Relaxed structures from a DFT study of these cases:
- tetrakis(dimethylamido)hafnium adsorbed on a full inhibitor layer of HCOOH (bound by HCOOH → CHO2* + ½ H2; 7.4 per nm²) on bare W(110)
- the reaction Hf(NMe2)4 → C8H23HfN4* + H* (by C-H scission; Hf(NMe2)4 = tetrakis(dimethylamido)hafnium) at a full inhibitor layer of HCOOH (bound by HCOOH → CHO2* + ½ H2; 7.4 per nm²) on bare W(110)
- the reaction Hf(NMe2)4 → Hf(NMe2)3* + NMe2* (Hf(NMe2)4 = tetrakis(dimethylamido)hafnium) at a full inhibitor layer of HCOOH (bound by HCOOH → CHO2* + ½ H2; 7.4 per nm²) on bare W(110)
- the reaction [CHO2]* + Hf(NMe2)4 → NMe2* + [CHO2]Hf(NMe2)3* (Hf(NMe2)4 = tetrakis(dimethylamido)hafnium) at a full inhibitor layer of HCOOH (bound by HCOOH → CHO2* + ½ H2; 7.4 per nm²) on bare W(110)
- tetrakis(dimethylamido)hafnium adsorbed on a full inhibitor layer of HCOOH (bound by HCOOH → CHO2* + ½ H2; 7.4 per nm²), less one molecule per cell, on bare W(110)
- the reaction Hf(NMe2)4 → C8H23HfN4* + H* (by C-H scission; Hf(NMe2)4 = tetrakis(dimethylamido)hafnium) at a full inhibitor layer of HCOOH (bound by HCOOH → CHO2* + ½ H2; 7.4 per nm²), less one molecule per cell, on bare W(110)
- the reaction Hf(NMe2)4 → Hf(NMe2)3* + NMe2* (Hf(NMe2)4 = tetrakis(dimethylamido)hafnium) at a full inhibitor layer of HCOOH (bound by HCOOH → CHO2* + ½ H2; 7.4 per nm²), less one molecule per cell, on bare W(110)
- the reaction [CHO2]* + Hf(NMe2)4 → NMe2* + [CHO2]Hf(NMe2)3* (Hf(NMe2)4 = tetrakis(dimethylamido)hafnium) at a full inhibitor layer of HCOOH (bound by HCOOH → CHO2* + ½ H2; 7.4 per nm²), less one molecule per cell, on bare W(110)

They can include metastable forms and reference structures, such as a clean host or a free molecule. Learned potentials proposed many of the starting structures, and made any amorphous part.

A slab (C19H35HfN4O22W84), relaxed in r2SCAN+rVV10 with the first 42 atoms held:
165
Lattice="12.9382 0 0 -5.9863 11.47 0 0 0 30" pbc="T T F"
W 3.862 0.273 6
W 11.586 0.819 6
W 6.373 1.365 6
W 1.159 1.912 6
W 8.883 2.458 6
W 3.669 3.004 6
W -1.545 3.55 6
W 6.179 4.096 6
W 0.965 4.643 6
W 8.69 5.189 6
W 3.476 5.735 6
W -1.738 6.281 6
W 5.986 6.827 6
W 0.772 7.374 6
W 8.497 7.92 6
W 3.283 8.466 6
W -1.931 9.012 6
W 5.793 9.558 6
W 0.579 10.104 6
W -4.635 10.651 6
W 3.09 11.197 6
W 0 0 8.235
W 7.724 0.546 8.235
W 2.51 1.092 8.235
W 10.235 1.639 8.235
W 5.021 2.185 8.235
W -0.193 2.731 8.235
W 7.531 3.277 8.235
W 2.317 3.823 8.235
W 10.042 4.37 8.235
W 4.828 4.916 8.235
W -0.386 5.462 8.235
W 7.338 6.008 8.235
W 2.124 6.554 8.235
W -3.09 7.101 8.235
W 4.635 7.647 8.235
W -0.579 8.193 8.235
W 7.145 8.739 8.235
W 1.931 9.285 8.235
W -3.283 9.832 8.235
W 4.441 10.378 8.235
W -0.772 10.924 8.235
W 3.861 0.265 10.459
W 11.592 0.822 10.465
W 6.365 1.361 10.463
W 1.161 1.907 10.468
W 8.886 2.458 10.459
W 3.66 3.004 10.462
W -1.542 3.548 10.467
W 6.18 4.096 10.467
W 0.962 4.646 10.467
W 8.697 5.189 10.46
W 3.473 5.734 10.461
W -1.74 6.286 10.466
W 5.993 6.827 10.457
W 0.769 7.372 10.467
W 8.495 7.929 10.466
W 3.291 8.463 10.462
W -1.929 9.014 10.46
W 5.787 9.564 10.463
W 0.58 10.097 10.47
W -4.631 10.652 10.469
W 3.083 11.197 10.462
W 5.033 2.166 12.645
W 12.914 0.042 12.676
W 7.743 0.521 12.655
W 2.488 1.086 12.688
W 10.204 1.68 12.671
W -0.234 2.738 12.682
W 7.517 3.291 12.66
W 2.361 3.811 12.675
W 9.997 4.379 12.672
W 4.845 4.908 12.657
W -0.345 5.459 12.679
W 7.32 6.023 12.658
W 2.158 6.51 12.671
W -3.069 7.098 12.669
W 4.634 7.673 12.668
W -0.564 8.159 12.689
W 7.145 8.724 12.663
W 1.938 9.291 12.67
W -3.287 9.847 12.689
W 4.441 10.365 12.67
W -0.794 10.923 12.706
O 7.988 0.587 14.718
O 9.965 1.621 14.744
O 5.239 2.254 14.714
O 7.279 3.154 14.732
O 9.933 4.617 14.747
O 5.069 5.039 14.736
O 7.11 5.947 14.736
O 2.408 6.58 14.743
O -3.127 6.847 14.744
O 4.388 7.619 14.743
O -0.315 8.238 14.747
O 7.366 8.788 14.736
O 1.707 9.191 14.733
O 4.677 10.461 14.743
O -0.655 10.938 14.701
O 2.511 1.347 14.757
O -0.268 2.985 14.753
O 2.43 3.579 14.752
O -0.311 5.219 14.753
O -3.526 9.687 14.757
O 6.688 11.437 14.752
C 8.965 1.108 15.317
C 2.497 2.465 15.339
C 6.271 2.659 15.318
C -0.291 4.102 15.337
C 6.08 5.524 15.32
C 9.839 5.732 15.33
C 3.395 7.105 15.325
C 0.695 8.722 15.326
C -4.543 9.212 15.329
C 5.68 10.949 15.33
C -0.979 11.273 15.885
H -2.044 11.432 16.085
H 8.943 1.113 16.412
H 2.543 2.467 16.432
H 6.282 2.549 16.408
H -0.291 4.102 16.431
H 6.06 5.574 16.414
H 9.783 5.732 16.423
H 3.389 7.117 16.42
H 0.699 8.733 16.419
H -4.535 9.171 16.422
H 5.674 10.949 16.425
O -0.134 11.389 16.79
H -2.411 9.327 17.104
H 1.907 10.572 17.318
H 4.707 3.902 17.556
H 7.324 3.74 17.774
H -4.085 11.349 17.759
C -2.122 9.455 18.162
H -1.094 9.087 18.251
C 2.213 10.319 18.332
H 2.305 9.219 18.397
C 4.737 3.334 18.505
H 3.23 10.716 18.495
N 5.851 2.418 18.572
H 3.787 2.792 18.583
N -2.214 10.82 18.627
C 7.116 3.11 18.659
C -3.576 11.274 18.739
H 7.937 2.393 18.752
H -2.758 8.782 18.76
Hf 5.517 0.413 18.999
H 2.375 0.793 19.207
H 4.753 4.07 19.325
N 1.286 10.835 19.32
H -4.186 10.6 19.364
H 7.159 3.782 19.532
C 1.77 10.497 20.648
H 1.868 9.406 20.774
H 2.767 10.927 20.835
N 4.96 0.76 20.962
H 6.025 2.559 21.175
H -2.2 10.506 21.173
H 1.089 10.867 21.415
C 5.437 1.861 21.772
C -1.812 11.327 21.777
H 3.323 0.373 22.248
H 4.604 2.419 22.23
H 6.073 1.512 22.603
H -1.216 10.896 22.598

A slab (C19H35HfN4O22W84), relaxed in r2SCAN+rVV10 with the first 42 atoms held:
165
Lattice="12.9382 0 0 -5.9863 11.47 0 0 0 30" pbc="T T F"
W 3.862 0.273 6
W 11.586 0.819 6
W 6.373 1.365 6
W 1.159 1.912 6
W 8.883 2.458 6
W 3.669 3.004 6
W -1.545 3.55 6
W 6.179 4.096 6
W 0.965 4.643 6
W 8.69 5.189 6
W 3.476 5.735 6
W -1.738 6.281 6
W 5.986 6.827 6
W 0.772 7.374 6
W 8.497 7.92 6
W 3.283 8.466 6
W -1.931 9.012 6
W 5.793 9.558 6
W 0.579 10.104 6
W -4.635 10.651 6
W 3.09 11.197 6
W 0 0 8.235
W 7.724 0.546 8.235
W 2.51 1.092 8.235
W 10.235 1.639 8.235
W 5.021 2.185 8.235
W -0.193 2.731 8.235
W 7.531 3.277 8.235
W 2.317 3.823 8.235
W 10.042 4.37 8.235
W 4.828 4.916 8.235
W -0.386 5.462 8.235
W 7.338 6.008 8.235
W 2.124 6.554 8.235
W -3.09 7.101 8.235
W 4.635 7.647 8.235
W -0.579 8.193 8.235
W 7.145 8.739 8.235
W 1.931 9.285 8.235
W -3.283 9.832 8.235
W 4.441 10.378 8.235
W -0.772 10.924 8.235
W 3.861 0.267 10.459
W 11.591 0.822 10.465
W 6.364 1.361 10.465
W 1.162 1.907 10.47
W 8.885 2.456 10.459
W 3.661 3.003 10.463
W -1.541 3.548 10.466
W 6.18 4.095 10.468
W 0.962 4.646 10.466
W 8.696 5.188 10.46
W 3.473 5.735 10.46
W -1.74 6.286 10.465
W 5.994 6.827 10.457
W 0.769 7.373 10.467
W 8.496 7.929 10.465
W 3.291 8.464 10.463
W -1.929 9.016 10.46
W 5.787 9.565 10.463
W 0.58 10.098 10.472
W -4.63 10.652 10.47
W 3.081 11.198 10.464
W 12.916 0.039 12.675
W 7.74 0.521 12.662
W 2.487 1.09 12.69
W 10.203 1.677 12.67
W 5.034 2.17 12.653
W -0.234 2.74 12.681
W 7.519 3.287 12.659
W 2.359 3.815 12.673
W 10 4.378 12.668
W 4.844 4.91 12.653
W -0.345 5.459 12.677
W 7.322 6.023 12.654
W 2.157 6.514 12.668
W -3.069 7.094 12.665
W 4.634 7.674 12.666
W -0.567 8.163 12.686
W 7.147 8.725 12.662
W 1.935 9.291 12.673
W -3.284 9.846 12.692
W 4.441 10.365 12.671
W -0.796 10.929 12.71
O 7.985 0.582 14.731
O 9.968 1.612 14.74
O 5.247 2.267 14.726
O 7.289 3.161 14.734
O 2.431 3.604 14.75
O 9.935 4.608 14.744
O 5.068 5.051 14.731
O -0.311 5.219 14.75
O 7.112 5.954 14.727
O 2.405 6.584 14.739
O -3.127 6.838 14.739
O 4.385 7.624 14.74
O -0.325 8.238 14.737
O 7.375 8.773 14.733
O 1.697 9.189 14.731
O 4.683 10.456 14.743
O -0.628 10.92 14.723
O 6.695 11.431 14.749
O 2.482 1.374 14.753
O -0.267 2.985 14.751
O -3.512 9.661 14.757
C 8.975 1.092 15.32
C 2.494 2.491 15.34
C 6.278 2.681 15.326
C -0.289 4.103 15.335
C 6.077 5.546 15.312
C 9.841 5.723 15.326
C 3.39 7.112 15.322
C 0.677 8.733 15.322
C -4.523 9.169 15.328
C 5.689 10.941 15.33
C -1.099 11.306 15.843
H 3.849 0.17 15.867
H 8.972 1.083 16.414
H 2.568 2.486 16.433
H 6.293 2.593 16.421
H -0.289 4.102 16.43
H 6.048 5.624 16.403
H 9.785 5.723 16.419
H 3.38 7.129 16.417
H 0.666 8.762 16.414
H -4.5 9.081 16.417
H 5.686 10.938 16.425
O -0.408 11.283 16.878
H -4.041 11.223 17.191
H 1.739 10.588 17.399
H -2.723 10.106 17.589
H 8.066 3.155 17.719
H 5.837 4.317 17.984
C -3.393 10.86 18.01
H 1.911 9.051 18.27
H 1.779 1.903 18.449
C 1.891 10.151 18.387
N 3.332 0.464 18.627
H 8.273 1.603 18.565
N 6.322 2.366 18.644
C 7.753 2.564 18.6
H -4.056 10.351 18.733
H 2.902 10.429 18.737
H 4.537 3.46 18.819
C 5.619 3.616 18.806
Hf 5.4 0.558 19.001
C 2.408 1.411 19.213
N 0.877 10.574 19.326
H 8.119 3.105 19.488
H 5.897 4.127 19.742
H 2.939 2.186 19.77
H 1.71 0.928 19.916
H 1.072 8.827 20.508
C 1.111 9.925 20.601
N 5.032 0.879 21.011
H 2.108 10.169 21.003
H -2.677 11.168 21.183
H 6.74 2.075 21.258
H 0.367 10.23 21.336
C 4.002 0.26 21.811
C 5.962 1.595 21.856
H 3.422 1.005 22.381
H 5.457 2.376 22.446
H 6.461 0.927 22.579
H -1.561 11.033 22.554

A slab (C19H35HfN4O22W84), relaxed in r2SCAN+rVV10 with the first 42 atoms held:
165
Lattice="12.9382 0 0 -5.9863 11.47 0 0 0 30" pbc="T T F"
W 3.862 0.273 6
W 11.586 0.819 6
W 6.373 1.365 6
W 1.159 1.912 6
W 8.883 2.458 6
W 3.669 3.004 6
W -1.545 3.55 6
W 6.179 4.096 6
W 0.965 4.643 6
W 8.69 5.189 6
W 3.476 5.735 6
W -1.738 6.281 6
W 5.986 6.827 6
W 0.772 7.374 6
W 8.497 7.92 6
W 3.283 8.466 6
W -1.931 9.012 6
W 5.793 9.558 6
W 0.579 10.104 6
W -4.635 10.651 6
W 3.09 11.197 6
W 0 0 8.235
W 7.724 0.546 8.235
W 2.51 1.092 8.235
W 10.235 1.639 8.235
W 5.021 2.185 8.235
W -0.193 2.731 8.235
W 7.531 3.277 8.235
W 2.317 3.823 8.235
W 10.042 4.37 8.235
W 4.828 4.916 8.235
W -0.386 5.462 8.235
W 7.338 6.008 8.235
W 2.124 6.554 8.235
W -3.09 7.101 8.235
W 4.635 7.647 8.235
W -0.579 8.193 8.235
W 7.145 8.739 8.235
W 1.931 9.285 8.235
W -3.283 9.832 8.235
W 4.441 10.378 8.235
W -0.772 10.924 8.235
W 0.59 10.125 10.44
W 3.865 0.268 10.466
W 11.593 0.818 10.464
W 6.358 1.365 10.468
W 1.161 1.906 10.468
W 8.884 2.454 10.457
W 3.656 3.004 10.464
W -1.543 3.546 10.472
W 6.172 4.093 10.471
W 0.955 4.648 10.475
W 8.692 5.184 10.465
W 3.463 5.74 10.466
W -1.749 6.269 10.47
W 5.993 6.823 10.458
W 0.77 7.378 10.462
W 8.498 7.919 10.474
W 3.291 8.467 10.467
W -1.921 9.014 10.465
W 5.794 9.562 10.462
W -4.622 10.646 10.47
W 3.087 11.197 10.463
W -0.541 8.21 12.56
W 12.926 0.021 12.672
W 7.737 0.526 12.653
W 2.484 1.1 12.689
W 10.2 1.661 12.68
W 5.024 2.154 12.665
W -0.241 2.732 12.668
W 7.503 3.278 12.663
W 2.338 3.831 12.667
W 9.981 4.356 12.667
W 4.816 4.899 12.655
W -0.348 5.446 12.715
W 7.312 6.016 12.662
W 2.145 6.547 12.706
W -3.102 7.079 12.694
W 4.645 7.668 12.661
W 7.157 8.719 12.665
W 1.93 9.28 12.668
W -3.276 9.845 12.694
W 4.481 10.37 12.669
W -0.77 10.892 12.716
H -1.305 6.921 13.623
O 7.958 0.589 14.724
O 5.251 2.195 14.75
O -0.298 2.899 14.75
O 7.276 3.136 14.736
O 5.023 4.999 14.739
O 7.061 5.909 14.737
O 4.432 7.612 14.741
O 2.096 9.398 14.698
O 4.722 10.455 14.74
O 2.439 1.411 14.758
O 9.955 1.584 14.754
O 2.384 3.641 14.755
O 9.868 4.555 14.759
O -0.329 5.132 14.822
O 2.414 6.644 14.775
O -3.281 6.783 14.805
O 7.374 8.773 14.753
O -3.509 9.651 14.768
O -0.65 10.692 14.797
O 6.731 11.431 14.753
C 8.954 1.073 15.325
C 2.432 2.528 15.341
C 6.292 2.607 15.328
C 6.038 5.473 15.322
C 3.43 7.136 15.338
C -4.533 9.187 15.343
C 5.722 10.943 15.33
C -0.331 3.996 15.364
C 9.681 5.649 15.353
H 0.436 8.593 15.504
H 3.757 0.196 15.612
C 1.301 9.253 15.664
C -1.388 10.999 15.786
H 8.94 1.05 16.42
H 2.47 2.526 16.435
H 6.352 2.488 16.413
H 6.027 5.504 16.417
H 9.53 5.611 16.438
H 3.439 7.156 16.433
H -4.519 9.152 16.438
H 5.712 10.944 16.425
H -0.366 3.955 16.459
H -1.74 8.24 16.588
H -1.055 6.5 16.664
O 1.502 9.767 16.784
O -1.193 10.563 16.944
C -1.052 7.527 17.036
N -0.242 7.91 17.934
H 0.565 5.949 18.002
H 5.342 2.557 18.129
H 3.388 10.086 18.098
H 7.824 2.409 18.342
H 1.697 7.293 18.356
H 4.383 1.12 18.534
C 0.677 6.926 18.482
Hf 0.274 10.226 18.543
N 6.455 0.823 18.677
C 5.291 1.671 18.789
H 8.532 0.902 18.96
C 7.654 1.549 19.017
H -2.526 8.649 19.01
H 3.773 8.668 19.087
C 3.329 9.68 19.108
H 0.504 6.842 19.557
N 1.963 9.655 19.588
H 5.17 2.065 19.812
H 3.974 10.285 19.765
C -2.418 9.2 19.943
H 7.614 1.963 20.039
H -3.3 9.854 20.046
N -1.196 9.965 19.959
H -2.466 8.475 20.773
C 1.941 9.128 20.939
H 2.39 8.121 20.982
C -1.115 10.76 21.17
H -0.206 11.367 21.181
H 0.92 9.055 21.314
H -1.977 11.439 21.267
H 2.519 9.757 21.633
H -1.103 10.127 22.072

A slab (C19H35HfN4O22W84), relaxed in r2SCAN+rVV10 with the first 42 atoms held:
165
Lattice="12.9382 0 0 -5.9863 11.47 0 0 0 30" pbc="T T F"
W 3.862 0.273 6
W 11.586 0.819 6
W 6.373 1.365 6
W 1.159 1.912 6
W 8.883 2.458 6
W 3.669 3.004 6
W -1.545 3.55 6
W 6.179 4.096 6
W 0.965 4.643 6
W 8.69 5.189 6
W 3.476 5.735 6
W -1.738 6.281 6
W 5.986 6.827 6
W 0.772 7.374 6
W 8.497 7.92 6
W 3.283 8.466 6
W -1.931 9.012 6
W 5.793 9.558 6
W 0.579 10.104 6
W -4.635 10.651 6
W 3.09 11.197 6
W 0 0 8.235
W 7.724 0.546 8.235
W 2.51 1.092 8.235
W 10.235 1.639 8.235
W 5.021 2.185 8.235
W -0.193 2.731 8.235
W 7.531 3.277 8.235
W 2.317 3.823 8.235
W 10.042 4.37 8.235
W 4.828 4.916 8.235
W -0.386 5.462 8.235
W 7.338 6.008 8.235
W 2.124 6.554 8.235
W -3.09 7.101 8.235
W 4.635 7.647 8.235
W -0.579 8.193 8.235
W 7.145 8.739 8.235
W 1.931 9.285 8.235
W -3.283 9.832 8.235
W 4.441 10.378 8.235
W -0.772 10.924 8.235
W 0.589 10.126 10.44
W 3.865 0.268 10.466
W 11.593 0.819 10.464
W 6.358 1.365 10.467
W 1.163 1.905 10.468
W 8.885 2.454 10.457
W 3.656 3.003 10.464
W -1.543 3.546 10.472
W 6.172 4.093 10.472
W 0.955 4.648 10.474
W 8.692 5.184 10.465
W 3.464 5.74 10.465
W -1.749 6.269 10.47
W 5.993 6.823 10.458
W 0.769 7.377 10.461
W 8.499 7.919 10.474
W 3.291 8.468 10.466
W -1.922 9.015 10.465
W 5.793 9.561 10.462
W -4.622 10.646 10.471
W 3.087 11.197 10.464
W -0.54 8.211 12.56
W 12.925 0.022 12.672
W 7.737 0.528 12.652
W 2.483 1.102 12.691
W 10.198 1.661 12.681
W 5.024 2.152 12.665
W -0.241 2.735 12.669
W 7.503 3.278 12.663
W 2.339 3.83 12.667
W 9.982 4.357 12.666
W 4.817 4.899 12.655
W -0.35 5.446 12.715
W 7.312 6.017 12.661
W 2.146 6.547 12.705
W -3.104 7.078 12.694
W 4.644 7.668 12.662
W 7.157 8.72 12.666
W 1.93 9.277 12.664
W -3.275 9.847 12.695
W 4.482 10.371 12.67
W -0.768 10.89 12.716
H -1.301 6.925 13.626
O 7.957 0.589 14.723
O 5.252 2.196 14.75
O 7.275 3.139 14.737
O 5.023 5 14.738
O 7.06 5.913 14.738
O 4.432 7.613 14.742
O 2.1 9.398 14.693
O 4.724 10.455 14.74
O 2.436 1.411 14.76
O 9.954 1.583 14.754
O -0.298 2.905 14.751
O 2.384 3.642 14.755
O 9.864 4.553 14.758
O -0.332 5.138 14.823
O 2.416 6.642 14.773
O -3.284 6.781 14.805
O 7.375 8.776 14.752
O -3.507 9.653 14.771
O -0.635 10.694 14.8
O 6.731 11.434 14.753
C 8.953 1.071 15.326
C 2.429 2.53 15.342
C 6.291 2.61 15.328
C 6.036 5.478 15.322
C 3.43 7.137 15.337
C -4.533 9.189 15.344
C 5.722 10.947 15.33
C -0.332 4.002 15.365
C 9.673 5.646 15.351
H 0.451 8.578 15.504
H 3.763 0.199 15.597
C 1.312 9.243 15.663
C -1.361 11.033 15.787
H 8.94 1.042 16.42
H 2.463 2.529 16.436
H 6.35 2.494 16.414
H 6.022 5.512 16.417
H 9.512 5.605 16.435
H 3.437 7.158 16.433
H -4.522 9.154 16.439
H 5.711 10.949 16.425
H -0.365 3.961 16.46
H -1.714 8.33 16.506
H -1.176 6.55 16.7
O 1.518 9.751 16.783
C -1.108 7.59 17.024
O -1.139 10.658 16.962
N -0.324 7.95 17.953
H 3.42 9.813 18.056
H 0.239 5.922 18.224
H 5.64 2.648 18.264
H 8.074 2.326 18.393
H 1.528 7.146 18.449
Hf 0.319 10.24 18.547
H 4.576 1.265 18.589
C 0.472 6.922 18.604
N 6.622 0.817 18.725
C 5.518 1.737 18.877
H -2.574 8.871 18.949
H 8.707 0.764 18.957
C 7.871 1.461 19.052
H 3.694 8.403 19.096
C 3.338 9.449 19.08
N 1.982 9.558 19.574
H 0.293 6.967 19.68
H 4.04 10.019 19.71
H 5.418 2.087 19.917
C -2.44 9.379 19.905
H -3.276 10.088 20.023
N -1.169 10.058 19.958
H 7.88 1.85 20.085
H -2.547 8.629 20.705
C 1.937 9.085 20.944
H 2.304 8.047 21.021
C -1.054 10.818 21.188
H -0.111 11.369 21.22
H 4.113 0.076 21.291
H 0.921 9.108 21.337
H 2.576 9.69 21.606
H -1.09 10.167 22.076

A slab (C18H34HfN4O20W84), relaxed in r2SCAN+rVV10 with the first 42 atoms held:
161
Lattice="12.9382 0 0 -5.9863 11.47 0 0 0 30" pbc="T T F"
W 3.862 0.273 6
W 11.586 0.819 6
W 6.373 1.365 6
W 1.159 1.912 6
W 8.883 2.458 6
W 3.669 3.004 6
W -1.545 3.55 6
W 6.179 4.096 6
W 0.965 4.643 6
W 8.69 5.189 6
W 3.476 5.735 6
W -1.738 6.281 6
W 5.986 6.827 6
W 0.772 7.374 6
W 8.497 7.92 6
W 3.283 8.466 6
W -1.931 9.012 6
W 5.793 9.558 6
W 0.579 10.104 6
W -4.635 10.651 6
W 3.09 11.197 6
W 0 0 8.235
W 7.724 0.546 8.235
W 2.51 1.092 8.235
W 10.235 1.639 8.235
W 5.021 2.185 8.235
W -0.193 2.731 8.235
W 7.531 3.277 8.235
W 2.317 3.823 8.235
W 10.042 4.37 8.235
W 4.828 4.916 8.235
W -0.386 5.462 8.235
W 7.338 6.008 8.235
W 2.124 6.554 8.235
W -3.09 7.101 8.235
W 4.635 7.647 8.235
W -0.579 8.193 8.235
W 7.145 8.739 8.235
W 1.931 9.285 8.235
W -3.283 9.832 8.235
W 4.441 10.378 8.235
W -0.772 10.924 8.235
W 6.376 1.379 10.45
W -1.94 8.995 10.447
W 3.867 0.261 10.462
W 11.593 0.821 10.465
W 1.17 1.903 10.472
W 8.887 2.457 10.461
W 3.665 3.002 10.47
W -1.538 3.546 10.466
W 6.177 4.097 10.472
W 0.963 4.645 10.467
W 8.695 5.19 10.461
W 3.472 5.734 10.462
W -1.74 6.285 10.469
W 5.99 6.829 10.461
W 0.765 7.371 10.468
W 8.493 7.93 10.471
W 3.286 8.468 10.466
W 5.786 9.566 10.466
W 0.579 10.101 10.468
W -4.629 10.648 10.473
W 3.083 11.202 10.465
W -0.778 10.919 12.561
W 12.915 0.036 12.676
W 7.727 0.524 12.676
W 2.509 1.077 12.709
W 10.203 1.678 12.666
W 5.043 2.149 12.669
W -0.224 2.735 12.672
W 7.515 3.286 12.656
W 2.363 3.811 12.676
W 10 4.381 12.666
W 4.841 4.911 12.657
W -0.348 5.46 12.678
W 7.317 6.029 12.657
W 2.149 6.515 12.67
W -3.068 7.098 12.676
W 4.621 7.681 12.672
W -0.575 8.18 12.693
W 7.144 8.729 12.671
W 1.923 9.305 12.67
W -3.274 9.84 12.701
W 4.443 10.375 12.675
O 9.969 1.633 14.741
O 5.253 2.268 14.749
O -0.267 2.966 14.749
O 7.29 3.189 14.738
O 9.923 4.601 14.745
O 5.062 5.052 14.741
O 7.099 5.969 14.741
O 2.385 6.576 14.746
O 1.725 9.208 14.747
O 7.983 0.601 14.767
O 2.522 1.349 14.771
O 2.427 3.582 14.756
O -0.319 5.2 14.75
O -3.129 6.833 14.758
O 4.364 7.621 14.756
O -0.332 8.329 14.773
O 7.37 8.799 14.752
O -3.513 9.682 14.771
O 4.676 10.469 14.754
O 6.69 11.444 14.758
C 8.979 1.129 15.333
C 2.497 2.469 15.345
C 6.268 2.734 15.325
C -0.296 4.081 15.332
C 6.068 5.55 15.322
C 9.827 5.712 15.333
C 3.372 7.096 15.331
C 0.717 8.736 15.34
C -4.538 9.226 15.341
C 5.682 10.957 15.335
H -0.354 11.372 15.87
H 8.987 1.153 16.428
H 2.535 2.476 16.439
H 6.263 2.75 16.419
H -0.3 4.081 16.427
H 6.039 5.617 16.415
H 9.759 5.701 16.426
H 3.362 7.095 16.426
H 0.757 8.676 16.433
H -4.536 9.202 16.436
H 5.677 10.958 16.431
H -1.468 10.134 16.473
C -0.989 11.082 16.724
H 4.207 0.372 16.799
H -0.576 6.453 16.765
H -2.489 7.98 17.169
H 2.563 10.419 17.17
H 3.792 9.17 17.306
H 7.036 1.171 17.667
C -0.366 6.505 17.841
C 3.141 9.837 17.889
H 0.71 6.361 17.976
N -0.225 10.976 17.951
C -2.201 8.009 18.23
H -0.882 5.665 18.333
C 6.302 0.773 18.385
N -0.779 7.773 18.397
H 3.802 10.522 18.449
H 5.516 1.536 18.514
H -2.48 9 18.615
H -2.807 7.267 18.774
N 2.261 9.102 18.774
H 3.544 7.447 19.11
Hf 0.263 9.363 19.081
H 6.816 0.675 19.349
C 2.993 8.224 19.664
H 3.73 8.772 20.271
H 2.314 7.714 20.356
N -0.048 9.684 21.084
H -1.833 8.597 21.26
H 1.719 10.805 21.281
C -1.165 9.211 21.869
C 0.854 10.493 21.875
H -1.757 10.041 22.285
H 0.368 11.402 22.263
H -0.834 8.594 22.72
H 1.241 9.938 22.744
